Relaxed structures: F-43m DyNiSb(110) on I-42d CuGaS2(110)

3 cells of DyNiSb(110) on 2 of CuGaS2(110), with [1-1-2] along [1-10]; the film is strained by −2.7% and −4.0% in the plane and +2.5% along its normal. The learned potential PET-MAD placed the film on the substrate, for up to three pairs of terminations. DFT then relaxed up to 6 Å on each side of the interface, with the rest of the substrate held and the rest of the film rigid, and the same atoms of each slab alone.

The interface (24 Cu, 30 Dy, 24 Ga, 30 Ni, 48 S and 30 Sb atoms), relaxed in r2SCAN+rVV10:
186
Lattice="4.3727 6.0972 0 -8.5019 6.0972 0 0 0 57.6" pbc="T T F"
S -3.189 2.337 6.857
S -5.254 8.434 6.857
S -7.486 5.406 7.181
S -1.048 5.406 7.181
Cu -1.369 3.237 7.71
Ga -5.573 6.471 7.702
Ga 0.864 6.471 7.702
Cu -3.434 9.334 7.71
Cu -6.149 8.968 8.878
Cu 0.289 8.968 8.878
S 0.088 2.283 9.089
S -4.242 5.25 9.056
S 2.195 5.25 9.056
Ga -2.126 6.092 9.054
Ga 4.312 6.092 9.054
S -1.976 8.38 9.089
S -3.174 2.287 10.922
Ga -1.013 3.061 10.933
S -7.455 5.346 10.94
S -1.018 5.346 10.94
Cu -5.294 6.093 10.918
Cu 1.143 6.093 10.918
S -5.239 8.384 10.922
Ga -3.078 9.158 10.933
Cu 0 0 12.809
S 0.029 2.285 12.81
Ga -4.251 3.049 12.809
Ga 2.186 3.049 12.809
S -4.22 5.337 12.807
S 2.218 5.337 12.807
Cu -2.065 6.097 12.809
S -2.035 8.382 12.81
S -3.187 2.288 14.686
Cu -1.032 3.049 14.685
S -1.003 5.334 14.683
Ga -5.283 6.097 14.685
Ga 1.154 6.097 14.685
S -5.252 8.385 14.686
Cu -3.097 9.146 14.685
S -3.067 11.431 14.683
Ga 0 0 16.56
S 0.031 2.288 16.559
Cu -4.251 3.049 16.56
Cu 2.186 3.049 16.56
S -4.221 5.334 16.562
S 2.216 5.334 16.562
Ga -2.065 6.097 16.56
S -2.033 8.385 16.559
Ga -1.032 3.049 18.436
S -7.438 5.337 18.438
S -1.001 5.337 18.438
Cu -5.283 6.097 18.436
Cu 1.154 6.097 18.436
S -5.254 8.382 18.434
S 1.183 8.382 18.434
Ga -3.097 9.146 18.436
Cu 0 0 20.312
S 0.029 2.285 20.314
Ga -4.251 3.049 20.312
Ga 2.186 3.049 20.312
S -4.22 5.337 20.31
S 2.218 5.337 20.31
Cu -2.065 6.097 20.312
S -2.035 8.382 20.314
S -3.187 2.288 22.189
Cu -1.032 3.049 22.188
S -1.003 5.334 22.186
Ga -5.283 6.097 22.188
Ga 1.154 6.097 22.188
S -5.252 8.385 22.189
Cu -3.097 9.146 22.188
S -3.067 11.431 22.186
S 0.053 2.286 24.011
S 2.279 5.299 23.992
Ga -2.099 6.164 24.017
Cu 0.041 9.17 24.016
S -4.224 5.354 24.107
Ga -8.429 6.104 24.101
S -2.101 8.437 24.113
Cu -6.288 9.108 24.11
Cu 1.103 6.23 25.697
Ga -1.135 3.033 25.798
S -1 5.362 25.856
S -3.3 2.41 25.996
S -7.261 5.363 25.958
S -5.326 8.329 26.017
Ga -3.215 9.186 26.012
Cu -5.055 6.038 26.235
S 2.551 5.375 27.327
Cu -2.274 6.195 27.485
S -0.177 2.495 27.727
Cu -8.245 6.34 27.795
S -2.21 8.389 27.913
Ga 2.167 3.119 28
Ga 1.106 7.135 28.021
S -4.123 5.238 28.206
Dy -2.598 3.532 29.632
Dy -4.117 7.576 29.728
Dy 2.929 5.495 30.009
Sb -7.089 6.527 30.172
Sb 0.073 4.621 30.347
Ni -5.002 5.016 30.273
Ni 0.705 7.134 30.253
Ni -6.349 9.025 30.291
Sb -1.169 8.73 30.414
Sb -3.594 5.544 32.325
Sb 2.136 7.627 32.344
Ni -2.85 8.087 32.291
Ni -1.492 4.024 32.378
Ni 4.227 6.05 32.385
Sb -4.97 9.578 32.366
Dy 0.671 2.463 32.467
Dy -0.72 6.553 32.522
Dy -2.123 10.682 32.501
Ni 2.097 3.01 34.713
Dy -2.884 3.53 34.67
Sb -0.032 4.526 34.724
Ni -5.036 5.055 34.717
Dy 2.862 5.556 34.661
Sb -7.165 6.582 34.74
Ni 0.712 7.082 34.725
Dy -4.246 7.583 34.655
Sb -1.41 8.616 34.719
Dy 0.675 2.507 36.969
Ni -1.486 4.027 36.968
Sb -3.604 5.556 36.967
Ni 4.263 6.06 36.968
Dy -0.702 6.572 36.969
Sb 2.145 7.588 36.967
Ni -2.863 8.092 36.968
Sb -4.98 9.621 36.967
Dy -2.078 10.637 36.969
Ni 2.077 3.011 39.248
Dy -2.888 3.524 39.249
Sb -0.041 4.54 39.247
Ni -5.049 5.043 39.248
Dy 2.861 5.556 39.249
Sb -7.167 6.572 39.247
Ni 0.7 7.076 39.248
Dy -4.264 7.589 39.249
Sb -1.417 8.604 39.247
Dy 0.675 2.507 41.528
Ni -1.486 4.027 41.528
Sb -3.604 5.556 41.526
Ni 4.263 6.06 41.528
Dy -0.702 6.572 41.528
Sb 2.145 7.588 41.526
Ni -2.863 8.092 41.528
Sb -4.98 9.621 41.526
Dy -2.078 10.637 41.528
Ni 2.077 3.011 43.807
Dy -2.888 3.524 43.808
Sb -0.041 4.54 43.806
Ni -5.049 5.043 43.807
Dy 2.861 5.556 43.808
Sb -7.167 6.572 43.806
Ni 0.7 7.076 43.807
Dy -4.264 7.589 43.808
Sb -1.417 8.604 43.806
Dy 0.675 2.507 46.088
Ni -1.486 4.027 46.087
Sb -3.604 5.556 46.086
Ni 4.263 6.06 46.087
Dy -0.702 6.572 46.088
Sb 2.145 7.588 46.086
Ni -2.863 8.092 46.087
Sb -4.98 9.621 46.086
Dy -2.078 10.637 46.088
Ni 2.055 3.001 48.371
Dy -2.89 3.519 48.362
Sb -0.031 4.544 48.384
Ni -5.07 5.033 48.371
Dy 2.859 5.552 48.362
Sb -7.156 6.576 48.384
Ni 0.679 7.065 48.371
Dy -4.267 7.584 48.362
Sb -1.407 8.609 48.384
Ni -1.536 4.006 50.473
Ni 4.213 6.038 50.473
Ni -2.912 8.071 50.473
Dy 0.716 2.521 50.692
Sb -3.559 5.577 50.742
Dy -0.66 6.586 50.692
Sb 2.19 7.609 50.742
Sb -4.935 9.642 50.742
Dy -2.037 10.651 50.692

The strained slab of F-43m DyNiSb(110) alone (30 Dy, 30 Ni and 30 Sb atoms), relaxed in r2SCAN+rVV10:
90
Lattice="4.3727 6.0972 0 -8.5019 6.0972 0 0 0 34.56" pbc="T T F"
Sb -0.015 4.585 6.932
Sb -7.14 6.617 6.932
Sb -1.391 8.65 6.932
Dy -2.866 3.557 7.037
Dy 2.883 5.589 7.037
Dy -4.243 7.621 7.037
Ni 2.067 3.035 7.253
Ni -5.059 5.067 7.253
Ni 0.69 7.1 7.253
Dy 0.698 2.537 9.307
Ni -1.517 4.039 9.31
Sb -3.567 5.593 9.299
Ni 4.232 6.071 9.31
Dy -0.679 6.602 9.307
Sb 2.182 7.626 9.299
Ni -2.893 8.104 9.31
Sb -4.944 9.658 9.299
Dy -2.055 10.667 9.307
Ni 2.098 3.044 11.595
Dy -2.878 3.553 11.581
Sb -0.03 4.569 11.588
Ni -5.028 5.077 11.595
Dy 2.871 5.585 11.581
Sb -7.155 6.601 11.588
Ni 0.721 7.109 11.595
Dy -4.254 7.617 11.581
Sb -1.406 8.633 11.588
Dy 0.692 2.539 13.858
Ni -1.469 4.059 13.858
Sb -3.586 5.588 13.857
Ni 4.28 6.091 13.858
Dy -0.684 6.604 13.858
Sb 2.163 7.62 13.857
Ni -2.845 8.124 13.858
Sb -4.963 9.652 13.857
Dy -2.061 10.669 13.858
Ni 2.094 3.043 16.138
Dy -2.871 3.555 16.138
Sb -0.024 4.571 16.136
Ni -5.031 5.075 16.138
Dy 2.878 5.588 16.138
Sb -7.149 6.604 16.136
Ni 0.718 7.107 16.138
Dy -4.247 7.62 16.138
Sb -1.4 8.636 16.136
Dy 0.692 2.539 18.418
Ni -1.469 4.059 18.417
Sb -3.586 5.588 18.416
Ni 4.28 6.091 18.417
Dy -0.684 6.604 18.418
Sb 2.163 7.62 18.416
Ni -2.845 8.124 18.417
Sb -4.963 9.652 18.416
Dy -2.061 10.669 18.418
Ni 2.094 3.043 20.697
Dy -2.871 3.555 20.697
Sb -0.024 4.571 20.696
Ni -5.031 5.075 20.697
Dy 2.878 5.588 20.697
Sb -7.149 6.604 20.696
Ni 0.718 7.107 20.697
Dy -4.247 7.62 20.697
Sb -1.4 8.636 20.696
Dy 0.692 2.539 22.977
Ni -1.469 4.059 22.977
Sb -3.586 5.588 22.975
Ni 4.28 6.091 22.977
Dy -0.684 6.604 22.977
Sb 2.163 7.62 22.975
Ni -2.845 8.124 22.977
Sb -4.963 9.652 22.975
Dy -2.061 10.669 22.977
Ni 2.073 3.032 25.26
Dy -2.873 3.551 25.251
Sb -0.013 4.576 25.273
Ni -5.053 5.065 25.26
Dy 2.876 5.583 25.251
Sb -7.139 6.608 25.273
Ni 0.697 7.097 25.26
Dy -4.249 7.616 25.251
Sb -1.389 8.64 25.273
Ni -1.518 4.038 27.362
Ni 4.231 6.07 27.362
Ni -2.895 8.102 27.362
Dy 0.734 2.553 27.581
Dy -6.392 4.585 27.581
Sb -3.541 5.609 27.631
Dy -0.643 6.618 27.581
Sb 2.208 7.641 27.631
Sb -4.918 9.673 27.631
